Relaxed crystal structures

SmMn7O12 (Im-3), relaxed in r2SCAN:
{"group": "Im-3", "cell": {"a": 7.421}, "sites": [["Sm", "2a", 0, 0, 0], ["Mn", "6b", 0, 0.5, 0.5], ["Mn", "8c", 0.25, 0.25, 0.25], ["O", "24g", 0, 0.1744, 0.3063]]}

SrMn7O12 (Im-3), relaxed in r2SCAN+U:
{"group": "Im-3", "cell": {"a": 7.426}, "sites": [["Sr", "2a", 0, 0, 0], ["Mn", "6b", 0, 0.5, 0.5], ["Mn", "8c", 0.25, 0.25, 0.25], ["O", "24g", 0, 0.18, 0.3116]]}

Na4Mn2O5 (Fddd), relaxed in r2SCAN:
{"group": "Fddd", "origin": 2, "cell": {"a": 5.716, "b": 9.29, "c": 19.546}, "sites": [["Na", "32h", 0.1227, 0.3749, 0.4649], ["Mn", "16f", 0.125, 0.3467, 0.125], ["O", "8a", 0.125, 0.125, 0.125], ["O", "16g", 0.125, 0.125, 0.3098], ["O", "16g", 0.125, 0.125, 0.4411]]}
